Relaxed surfaces of KRh2Sn (P63/mmc)

Miller indices refer to the conventional cell with roughly a = 4.5 Å, c = 11.2 Å. A slab's termination, or an adsorbate's site, needn't be the most stable one. Unless it was free, the lattice is the bulk crystal's, which may come from another functional.

A (0001) slab (4 K, 8 Rh and 4 Sn atoms), relaxed in r2SCAN:
16
Lattice="4.5577 0 0 0 7.8941 0 0 0 27.5638" pbc="T T F"
K 2.279 6.854 8.155
Sn 2.279 3.909 10.599
Rh 0 5.24 10.552
Rh 2.279 1.263 10.657
Rh 0 2.596 10.766
Sn 0 7.857 10.942
Rh 2.279 6.524 11.085
K 0 5.179 13.732
K 2.279 1.232 13.832
Rh 0 2.577 16.479
Sn 2.279 3.91 16.622
Rh 2.279 6.543 16.798
Rh 0 5.21 16.907
Rh 2.279 1.293 17.011
Sn 0 7.856 16.964
K 0 2.907 19.409

A (11-24) slab (12 K, 24 Rh and 12 Sn atoms), relaxed in r2SCAN:
48
Lattice="7.8941 0 0 0 15.0725 0 0 0 24.8255" pbc="T T F"
K 1.34 5.856 7.737
K 6.554 13.393 7.737
Sn 7.893 2.165 7.84
Sn 0.002 9.702 7.84
Rh 5.229 1.839 7.933
Rh 2.666 9.376 7.933
Rh 2.635 2.121 8.11
Rh 5.259 9.657 8.11
Sn 3.878 0.476 9.623
Rh 1.202 0.583 9.633
Sn 4.016 8.012 9.623
Rh 6.692 8.12 9.633
Rh 6.588 0.743 9.74
Rh 1.306 8.279 9.74
K 5.155 4.334 9.831
K 2.739 11.871 9.831
Rh 2.62 6.656 11.341
Rh 5.274 14.193 11.341
K 1.368 3.064 11.524
Sn 0.019 6.687 11.488
K 6.526 10.601 11.524
Sn 7.875 14.223 11.488
Rh 5.307 6.976 11.622
Rh 2.587 14.512 11.622
Rh 6.534 5.253 13.204
Rh 1.36 12.789 13.204
K 5.315 1.628 13.301
Sn 3.928 5.542 13.337
K 2.579 9.164 13.301
Sn 3.966 13.078 13.337
Rh 1.327 5.572 13.484
Rh 6.567 13.109 13.484
K 1.208 0.358 14.995
K 6.686 7.895 14.995
Rh 2.641 3.95 15.086
Rh 5.253 11.486 15.086
Rh 5.149 4.109 15.193
Sn 7.825 4.216 15.203
Rh 2.745 11.646 15.193
Sn 0.069 11.753 15.203
Rh 6.582 2.571 16.716
Rh 1.312 10.108 16.716
Rh 1.282 2.853 16.892
Rh 6.613 10.39 16.892
Sn 3.946 2.527 16.986
Sn 3.949 10.064 16.986
K 2.607 6.373 17.088
K 5.287 13.909 17.088

A (10-14) slab (20 K, 40 Rh and 20 Sn atoms), relaxed in r2SCAN with the first 30 atoms held:
80
Lattice="9.1154 0 0 0 19.8333 0 0 0 27.5045" pbc="T T F"
Sn 0 0.981 11.887
Sn 4.558 0.981 11.887
Sn 0 10.898 11.887
Sn 4.558 10.898 11.887
Rh 2.279 19.671 12.558
Rh 6.837 19.671 12.558
K 0 4.892 12.684
K 4.558 4.892 12.684
Rh 2.279 9.946 12.809
Rh 6.837 9.946 12.809
Rh 0 8.707 13.354
Rh 4.558 8.707 13.354
K 2.279 13.761 13.48
K 6.837 13.761 13.48
Rh 0 18.815 13.606
Rh 4.558 18.815 13.606
Sn 2.279 7.756 14.276
Sn 6.837 7.756 14.276
Sn 2.279 17.672 14.276
Sn 6.837 17.672 14.276
Rh 0 16.529 14.947
Rh 4.558 16.529 14.947
K 2.279 1.75 15.072
K 6.837 1.75 15.072
Rh 0 6.804 15.198
Rh 4.558 6.804 15.198
Rh 2.279 5.565 15.743
Rh 6.837 5.565 15.743
K 0 10.619 15.869
K 4.558 10.619 15.869
Rh 2.277 15.15 7.539
K 0.259 12.11 7.727
K 4.297 12.122 7.709
Rh 2.278 5.801 8.033
Rh 6.833 16.224 8.435
Rh 0.026 15.207 8.647
Rh 4.526 15.208 8.65
K 6.846 0.222 8.727
Sn 2.275 3.369 8.769
K 2.298 18.373 8.839
Rh 0.217 5.106 9.138
Rh 4.339 5.101 9.131
Sn 6.838 4.398 9.431
Sn 6.836 14.04 9.623
Sn 2.276 14.387 9.945
Rh 4.624 2.94 10.182
Rh 9.049 2.937 10.183
K 6.848 7.956 10.35
K 2.287 7.839 10.487
Rh 2.28 1.568 10.616
Rh 0.015 13.176 10.56
Rh 4.54 13.172 10.551
Rh 6.836 11.778 10.906
Rh 2.279 11.872 10.957
Rh 6.834 2.12 11.107
K 4.831 16.786 11.332
K 8.84 16.801 11.316
Rh 2.295 15.68 15.997
Rh 6.82 15.674 15.992
Sn 9.114 4.575 16.649
Sn 4.559 4.645 16.736
Sn 4.558 14.54 16.778
Sn 0 14.775 16.88
Rh 2.23 13.39 17.278
Rh 6.888 13.391 17.283
K 4.559 18.406 17.528
K 0 18.536 17.451
Rh 2.275 3.759 17.621
Rh 6.841 3.766 17.63
Rh 0.001 2.366 18.022
Rh 4.557 2.384 18.028
Rh 0 12.526 18.201
K 2.115 7.463 18.264
K 6.997 7.462 18.264
Rh 4.561 12.423 18.274
Sn 2.285 1.397 18.68
Sn 6.832 1.4 18.675
Sn 2.331 11.381 19.025
Sn 6.788 11.372 19.022
Rh 0.003 10.422 19.56

A (11-25) slab (14 K, 28 Rh and 14 Sn atoms), relaxed in r2SCAN with the first 21 atoms held:
56
Lattice="7.8941 0 0 3.9471 16.5505 0 0 0 26.8252" pbc="T T F"
Rh 10.526 16.312 11.303
K 5.263 3.392 11.608
Rh 6.578 7.023 11.912
Sn 3.947 7.137 12.021
Rh 9.21 7.252 12.13
K 2.631 10.883 12.434
Rh 9.21 14.514 12.738
Sn 3.947 14.628 12.847
Rh 6.578 14.743 12.956
K 1.316 1.823 13.26
Rh 2.631 5.454 13.565
Sn 7.894 5.568 13.674
Rh 5.263 5.683 13.782
K 6.578 9.314 14.087
Rh 5.263 12.945 14.391
Sn 7.894 13.059 14.5
Rh 10.526 13.174 14.609
K 5.263 0.254 14.913
Rh 6.578 3.885 15.218
Sn 3.947 4 15.326
Rh 1.316 4.114 15.435
Sn 3.987 2.886 7.84
Rh 1.294 2.637 7.952
Rh 6.648 2.841 8.172
K 5.329 6.613 8.17
Rh 6.608 10.103 8.719
Sn 3.937 10.388 8.658
Rh 9.178 10.312 8.896
K 10.262 13.992 9.089
Sn 7.928 0.93 9.368
Rh 5.262 1.189 9.476
Rh 2.714 1.263 9.535
K 1.242 4.892 10.071
Rh 2.693 8.651 10.268
Sn 7.912 8.637 10.359
Rh 5.232 8.809 10.416
K 6.599 12.438 10.819
Rh 5.294 16.038 11.065
Sn 7.901 16.213 11.202
K 2.661 7.848 15.582
Rh 9.189 11.369 16.089
Sn 3.971 11.561 16.17
Rh 6.644 11.541 16.252
K 5.152 15.258 16.489
Rh 2.653 2.259 16.85
Sn 7.869 2.562 17.048
Rh 5.195 2.503 17.098
K 6.422 6.357 17.155
Rh 5.234 9.851 17.603
Rh 2.672 10.059 17.787
Sn 7.893 9.809 17.866
K 9.252 13.576 18.311
Rh 6.616 0.817 18.449
Sn 3.964 0.647 18.589
Rh 1.293 0.989 18.583
K 2.747 4.043 19.296

A (0001) slab (2 K, 4 Rh and 2 Sn atoms), relaxed in r2SCAN with the first 4 atoms held:
8
Lattice="4.5577 0 0 -2.2788 3.9471 0 0 0 24.7209" pbc="T T F"
K 0 2.631 10.939
Rh 2.279 1.316 13.782
Sn 0 0 13.94
Rh 0 2.631 14.098
Sn 0 0 7.657
Rh 0 2.631 7.865
Rh 2.279 1.316 8.081
K 2.279 1.316 16.726

A (11-26) slab (14 K, 28 Rh and 14 Sn atoms), relaxed in r2SCAN with the first 24 atoms held:
56
Lattice="7.8941 0 0 0 18.1946 0 0 0 25.4512" pbc="T T F"
Rh 2.631 4.39 10.787
Rh 1.316 13.487 10.787
Sn 0 4.494 10.906
Sn 3.947 13.592 10.906
Rh 5.263 4.599 11.024
Rh 6.578 13.696 11.024
K 6.578 8.187 11.657
K 5.263 17.284 11.657
Rh 6.578 2.678 12.29
Rh 5.263 11.775 12.29
Sn 3.947 2.782 12.409
Sn 0 11.879 12.409
Rh 1.316 2.886 12.528
Rh 2.631 11.983 12.528
K 2.631 6.474 13.161
K 1.316 15.572 13.161
Rh 2.631 0.965 13.794
Rh 1.316 10.062 13.794
Sn 0 1.069 13.913
Sn 3.947 10.167 13.913
Rh 5.263 1.174 14.031
Rh 6.578 10.271 14.031
K 6.578 4.762 14.664
K 5.263 13.859 14.664
Rh 2.668 7.775 7.947
Sn 7.871 8.019 7.865
Rh 1.279 16.873 7.947
Sn 3.97 17.116 7.865
Rh 5.216 7.968 8.186
Rh 6.625 17.065 8.186
K 5.53 2.498 8.599
K 6.312 11.595 8.599
Sn 3.939 5.956 9.196
Sn 0.008 15.053 9.196
Rh 6.599 6.186 9.345
Rh 5.242 15.284 9.345
Rh 1.26 6.267 9.422
Rh 2.687 15.365 9.422
K 1.287 0.726 10.263
K 2.66 9.823 10.263
Rh 5.243 8.286 15.274
Rh 6.598 17.384 15.274
Sn 0.025 8.52 15.444
Sn 3.922 17.617 15.444
Rh 2.699 8.523 15.548
Rh 1.248 17.62 15.548
K 2.469 3.213 15.965
K 1.478 12.31 15.965
Rh 1.273 6.695 16.74
Rh 2.674 15.792 16.74
Sn 3.927 6.572 16.912
Rh 6.601 6.873 16.913
Sn 0.02 15.669 16.912
Rh 5.24 15.97 16.913
K 6.616 0.787 17.837
K 5.225 9.884 17.837
